Relaxed surfaces of Ti2Co2In (P4/mbm)

Miller indices refer to the conventional cell with roughly a = 6.9 Å, c = 3.1 Å. A slab's termination, or an adsorbate's site, needn't be the most stable one. Unless it was free, the lattice is the bulk crystal's, which may come from another functional.

A (201) slab (20 Co, 10 In and 20 Ti atoms), relaxed in r2SCAN:
50
Lattice="7.0144 0 0 0 9.2176 0 0 0 24.9908" pbc="T T F"
In 3.492 0.125 7.716
Co 5.952 1.141 7.661
Ti 4.423 3.138 7.675
In 0.015 4.734 7.717
Co 4.569 5.749 7.66
Ti 6.099 7.746 7.675
Ti 1.224 2.063 8.452
Ti 2.283 6.672 8.452
Co 2.581 4.222 8.59
Co 0.926 8.831 8.59
Co 6.065 2.874 9.53
Co 4.456 7.482 9.53
Ti 5.917 0.327 9.889
Ti 4.605 4.936 9.889
In 3.527 2.139 10.23
In 6.994 6.748 10.23
Ti 1.133 4.008 10.628
Ti 2.374 8.617 10.628
Co 0.919 1.529 10.788
Co 2.588 6.138 10.788
Co 4.424 0.211 11.916
Co 6.097 4.82 11.917
Ti 5.904 2.317 12.072
Ti 4.618 6.926 12.072
In 3.507 4.121 12.495
In 0 8.729 12.495
Ti 2.396 1.316 12.919
Ti 1.111 5.925 12.919
Co 0.917 3.421 13.074
Co 2.59 8.03 13.074
Co 4.426 2.104 14.203
Co 6.095 6.712 14.203
Ti 5.881 4.233 14.363
Ti 4.641 8.842 14.362
In 0.02 1.493 14.761
In 3.487 6.102 14.761
Ti 2.41 3.305 15.102
Ti 1.097 7.915 15.102
Co 2.558 0.759 15.461
Co 0.949 5.367 15.461
Co 4.434 4.019 16.401
Co 6.088 8.628 16.401
Ti 4.732 1.57 16.538
Ti 5.791 6.178 16.539
Ti 0.915 0.495 17.316
Co 2.446 2.492 17.331
In 6.999 3.507 17.274
Ti 2.592 5.104 17.316
Co 1.062 7.101 17.33
In 3.522 8.116 17.274

A (111) slab (20 Co, 10 In and 20 Ti atoms, net moment 1 μB), relaxed in r2SCAN with the first 20 atoms held:
50
Lattice="7.6251 0 0 1.1725 7.5344 0 0 0 27.0416" pbc="T T F"
In 0.295 0.253 11.191
Ti 1.912 2.816 11.191
In 4.694 4.02 11.191
Ti 7.475 5.224 11.191
Co 7.077 2.796 11.802
Ti 5.139 1.136 12.009
Co 2.678 0.735 12.471
Co 5.537 6.3 12.471
Ti 3.077 5.9 12.934
Co 1.138 4.24 13.141
Ti 0.74 1.812 13.752
In 3.521 3.016 13.752
Ti 6.303 4.22 13.752
In 7.92 6.783 13.752
Co 5.904 1.792 14.363
Ti 3.966 0.131 14.57
Co 4.364 5.296 15.032
Co 2.678 7.265 15.032
Ti 1.904 4.896 15.494
Co 7.591 3.236 15.701
Co 6.66 0.819 7.571
Co 5.06 2.688 7.571
Ti 4.305 0.422 7.987
Co 3.443 6.214 8.227
In 1.522 1.31 8.415
In 5.927 5.069 8.415
Ti 3.118 3.836 8.732
Ti 1.044 6.258 8.732
Co 0.598 3.777 9.124
Ti 6.32 2.148 9.524
Co 3.847 1.754 9.911
Co 6.724 7.299 9.911
Ti 4.234 6.891 10.382
Co 2.284 5.222 10.551
Ti 7.201 0.804 16.296
In 2.328 2.003 16.316
Ti 5.128 3.225 16.296
In 6.736 5.759 16.316
Co 4.749 0.802 16.947
Ti 3.984 6.677 17.083
Co 3.179 4.284 17.625
Co 1.495 6.249 17.625
Ti 0.685 3.852 17.937
Co 6.415 2.229 18.292
Ti 3.943 2.204 18.728
Ti 7.183 7.325 18.728
In 1.111 1.027 19.03
In 5.585 4.707 19.03
Co 4.73 7.316 19.259
Ti 2.8 5.663 19.396

A (211) slab (20 Co, 10 In and 20 Ti atoms, net moment 1.7 μB), relaxed in r2SCAN with the first 17 atoms held:
50
Lattice="7.6251 0 0 -2.345 8.9143 0 0 0 24.7854" pbc="T T F"
In 4.694 4.244 10.942
Ti 6.311 1.788 11.679
Co 1.138 6.035 11.742
Co 4.364 8.201 11.791
In 1.468 0.635 12.025
Ti 1.912 3.633 11.98
Ti -1.322 6.552 12.069
Co 3.851 1.983 12.258
Co -0.548 4.149 12.307
Ti 1.904 8.396 12.37
In 3.521 5.941 13.107
Ti 5.139 3.486 13.843
Co -0.034 7.733 13.906
Co 5.537 0.984 13.955
Ti 0.74 5.33 14.144
In 0.295 2.333 14.189
Ti 5.13 8.249 14.234
In 1.542 6.095 7.479
Ti -1.28 7.409 7.521
Co 3.384 2.67 7.639
Co -0.943 5.032 7.646
Ti 4.115 0.158 7.8
Ti 1.045 3.16 7.871
Co 3.804 7.5 7.996
Co 1.804 0.808 8.137
Ti 4.3 5.094 8.147
In 5.899 2.467 8.514
Co 2.331 4.358 9.543
Ti 7.461 0.126 9.551
Co 5.539 6.538 9.634
Ti 3.099 1.937 9.871
Ti -0.158 4.849 9.914
In 0.305 7.812 9.904
Co 5.009 0.292 10.033
Co 0.595 2.491 10.121
Ti 3.074 6.738 10.201
Co 2.687 3.65 14.431
Ti 3.062 1.177 14.465
Co 5.898 5.857 14.518
In 2.378 7.648 15.418
Ti 3.95 5.143 15.908
Co 1.111 0.46 16.114
Co 4.378 2.708 16.131
Ti 6.24 1.183 16.227
Ti -0.392 7.011 16.18
Co 1.539 5.211 16.405
Ti 1.848 2.852 16.542
In -0.949 4.114 16.57
Co 4.922 7.607 16.56
In 3.45 0.587 17.408
